Relaxed structures: I4/mmm Bi2O2Se(103) on R3m BaTiO3(11-20)

2 cells of Bi2O2Se(103) on 3 of BaTiO3(11-20), with [010] along [1-10-1]; the film is strained by +3.0% and +0.6% in the plane and −1.5% along its normal. The learned potential PET-MAD placed the film on the substrate, for up to three pairs of terminations. DFT then relaxed up to 6 Å on each side of the interface, with the rest of the substrate held and the rest of the film rigid, and the same atoms of each slab alone.

The interface (21 Ba, 32 Bi, 95 O, 16 Se and 21 Ti atoms), relaxed in r2SCAN+rVV10:
185
Lattice="4.0016 0 0 0.046 16.9934 0 0 0 56" pbc="T T F"
O 1.975 4.232 7.125
O 1.99 9.896 7.125
O 2.006 15.561 7.125
Ba 3.998 5.642 8.157
Ba 4.013 11.307 8.157
Ba 4.028 16.971 8.157
O 3.96 2.667 8.3
O 3.976 8.331 8.3
O 3.991 13.996 8.3
Ti 2.004 3.031 8.38
Ti 2.02 8.695 8.38
Ti 2.035 14.36 8.38
O 1.957 1.244 9.641
O 1.973 6.909 9.641
O 1.988 12.573 9.641
O 1.97 4.158 9.791
O 1.986 9.822 9.791
O 2.001 15.487 9.791
Ti 2.058 0.079 11.099
O 3.941 5.612 11.102
Ti 2.073 5.744 11.099
O 3.956 11.277 11.102
Ti 2.089 11.408 11.099
O 3.971 16.941 11.102
Ba 4.006 2.823 11.155
Ba 4.021 8.488 11.155
Ba 4.037 14.152 11.155
O 1.961 1.338 12.52
O 1.977 7.002 12.52
O 1.992 12.666 12.52
O 1.969 4.17 12.555
O 1.984 9.834 12.555
O 2 15.499 12.555
O 3.941 2.771 13.951
Ti 2.047 2.886 13.951
Ba 4.014 5.661 13.951
O 3.957 8.436 13.951
Ti 2.062 8.551 13.951
Ba 4.03 11.325 13.951
O 3.972 14.1 13.951
Ti 2.077 14.215 13.951
Ba 4.045 16.99 13.951
O 1.969 4.17 15.347
O 1.984 9.834 15.347
O 2 15.499 15.347
O 1.961 1.338 15.382
O 1.977 7.002 15.382
O 1.992 12.666 15.382
Ti 2.039 0.054 16.778
Ba 4.007 2.829 16.778
O 3.949 5.604 16.778
Ti 2.054 5.718 16.778
Ba 4.022 8.493 16.778
O 3.964 11.268 16.778
Ti 2.07 11.383 16.778
Ba 4.037 14.157 16.778
O 3.979 16.933 16.778
O 1.961 1.338 18.173
O 1.969 4.17 18.209
O 1.977 7.002 18.173
O 1.984 9.834 18.209
O 1.992 12.666 18.173
O 2 15.499 18.209
O 3.941 2.771 19.604
Ti 2.047 2.886 19.604
Ba 4.014 5.661 19.604
O 3.957 8.436 19.604
Ti 2.062 8.551 19.604
Ba 4.03 11.325 19.604
O 3.972 14.1 19.604
Ti 2.077 14.215 19.604
Ba 4.045 16.99 19.604
O 1.972 4.13 21.01
O 1.986 6.998 21.029
O 1.982 9.866 20.975
O 1.984 12.75 21.02
O 1.999 15.561 21.014
O 1.957 1.339 21.062
Ti 2.075 0.005 22.355
Ba 3.993 2.867 22.437
O 3.966 5.599 22.435
Ba 0.024 8.482 22.435
O 3.945 11.315 22.414
Ba 4.033 14.084 22.373
Ti 2.056 5.732 22.475
Ti 2.07 11.287 22.472
O 3.956 16.949 22.453
O 1.976 9.923 23.746
O 1.986 7.012 23.791
O 1.98 15.537 23.826
O 1.959 1.325 23.884
O 1.95 12.656 23.911
O 2.022 4.24 23.982
O 3.957 8.491 25.126
Ti 2.075 14.245 25.075
Ti 1.898 2.648 25.152
O 3.919 14.036 25.156
O 0.048 2.851 25.251
Ba 0.018 5.71 25.285
Ba 4.009 11.261 25.285
Ti 2.105 8.508 25.365
Ba 3.998 16.907 25.45
O 2.022 9.966 26.478
O 1.995 7.098 26.561
O 1.883 15.321 26.573
O 2.063 1.671 26.72
O 3.802 16.526 28.175
Se 3.876 5.067 28.533
Bi 3.589 1.651 28.584
Se 3.459 12.574 28.62
Bi 1.726 10.44 28.707
Bi 1.849 15.584 28.717
Bi 2.008 7.029 28.813
O 1.74 0.808 29.454
O 3.388 9.069 29.473
O 3.653 2.005 30.923
O 1.56 10.534 31.043
Bi 1.611 12.838 31.549
Bi 3.65 4.316 31.569
Se 3.59 15.301 31.649
Bi 1.728 1.132 31.735
Se 1.633 6.712 31.744
Bi 3.532 9.632 31.702
O 1.631 3.335 32.306
O 3.579 11.868 32.325
O 3.599 4.645 33.763
O 1.621 13.141 33.763
Bi 3.6 6.91 34.26
Bi 1.623 15.407 34.26
Se 3.592 1.057 34.439
Se 1.615 9.554 34.439
Bi 1.597 3.772 34.612
Bi 3.621 12.269 34.612
O 1.604 6.012 35.112
O 3.628 14.509 35.112
O 3.606 7.341 36.533
O 1.628 15.838 36.533
Bi 1.584 1.111 37.03
Bi 3.608 9.607 37.03
Se 3.6 3.754 37.209
Se 1.622 12.251 37.209
Bi 1.604 6.469 37.382
Bi 3.628 14.966 37.382
O 3.589 0.212 37.883
O 1.611 8.709 37.883
O 1.59 1.542 39.303
O 3.613 10.039 39.303
Bi 1.591 3.808 39.8
Bi 3.615 12.304 39.8
Se 3.607 6.451 39.98
Se 1.629 14.948 39.98
Bi 3.589 0.669 40.153
Bi 1.612 9.166 40.153
O 3.596 2.909 40.653
O 1.619 11.406 40.653
O 1.597 4.239 42.074
O 3.621 12.736 42.074
Bi 1.599 6.505 42.571
Bi 3.622 15.001 42.571
Se 1.591 0.651 42.75
Se 3.614 9.148 42.75
Bi 3.597 3.366 42.923
Bi 1.619 11.863 42.923
O 3.604 5.606 43.423
O 1.626 14.103 43.423
O 1.617 6.973 44.802
O 3.641 15.469 44.802
Bi 3.678 0.655 45.254
Bi 1.7 9.152 45.254
Se 1.428 3.323 45.561
Se 3.452 11.82 45.561
Bi 3.695 6.068 45.814
Bi 1.717 14.565 45.814
O 3.657 8.337 46.186
O 1.679 16.834 46.186
O 3.681 1.047 47.589
O 1.703 9.544 47.589
Bi 0.009 3.281 48.04
Bi 2.033 11.777 48.04
Se 1.581 6.099 48.085
Se 3.605 14.596 48.085
Bi 1.715 0.218 48.368
Bi 3.739 8.715 48.368
O 1.708 2.363 48.893
O 3.732 10.86 48.893

The strained slab of I4/mmm Bi2O2Se(103) alone (32 Bi, 32 O and 16 Se atoms), relaxed in r2SCAN+rVV10:
80
Lattice="4.0016 0 0 0.046 16.9934 0 0 0 34.56" pbc="T T F"
O 1.479 7.905 6.96
O 3.793 16.4 6.961
Bi 3.754 1.57 7.502
Bi 1.474 10.067 7.502
Se 1.749 4.086 7.766
Bi 3.171 7 7.804
Se 3.49 12.58 7.768
Bi 2.102 15.495 7.806
O 1.741 0.71 8.285
O 3.489 9.205 8.285
O 3.695 1.909 9.682
O 1.533 10.408 9.683
Bi 3.625 4.197 10.062
Bi 1.591 12.694 10.063
Se 1.797 6.892 10.285
Se 3.465 15.385 10.29
Bi 1.738 1.121 10.6
Bi 3.491 9.618 10.6
O 1.686 3.283 11.061
O 3.548 11.78 11.061
O 3.604 4.644 12.451
O 1.627 13.141 12.451
Bi 3.606 6.91 12.948
Bi 1.628 15.407 12.948
Se 3.598 1.057 13.127
Se 1.62 9.553 13.127
Bi 1.603 3.772 13.3
Bi 3.627 12.268 13.3
O 1.61 6.012 13.8
O 3.633 14.508 13.8
O 3.612 7.341 15.221
O 1.634 15.838 15.221
Bi 1.589 1.11 15.718
Bi 3.613 9.607 15.718
Se 3.605 3.754 15.898
Se 1.628 12.25 15.898
Bi 1.61 6.468 16.07
Bi 3.634 14.965 16.07
O 3.595 0.212 16.571
O 1.617 8.709 16.571
O 1.595 1.541 17.991
O 3.619 10.038 17.991
Bi 1.597 3.807 18.488
Bi 3.621 12.304 18.488
Se 3.613 6.451 18.668
Se 1.635 14.947 18.668
Bi 3.595 0.669 18.841
Bi 1.617 9.165 18.841
O 3.602 2.909 19.341
O 1.624 11.406 19.341
O 1.603 4.238 20.762
O 3.626 12.735 20.762
Bi 1.604 6.504 21.259
Bi 3.628 15.001 21.259
Se 1.596 0.651 21.438
Se 3.62 9.148 21.438
Bi 3.602 3.366 21.611
Bi 1.625 11.863 21.611
O 3.609 5.606 22.111
O 1.632 14.102 22.111
O 1.623 6.972 23.49
O 3.647 15.469 23.49
Bi 3.684 0.654 23.942
Bi 1.706 9.151 23.942
Se 1.434 3.323 24.249
Se 3.458 11.819 24.249
Bi 3.7 6.067 24.502
Bi 1.722 14.564 24.502
O 3.662 8.336 24.874
O 1.684 16.833 24.874
O 3.687 1.047 26.277
O 1.709 9.543 26.277
Bi 0.015 3.28 26.728
Bi 2.038 11.777 26.728
Se 1.587 6.099 26.773
Se 3.611 14.596 26.773
Bi 1.721 0.218 27.056
Bi 3.745 8.714 27.056
O 1.714 2.362 27.581
O 3.738 10.859 27.581
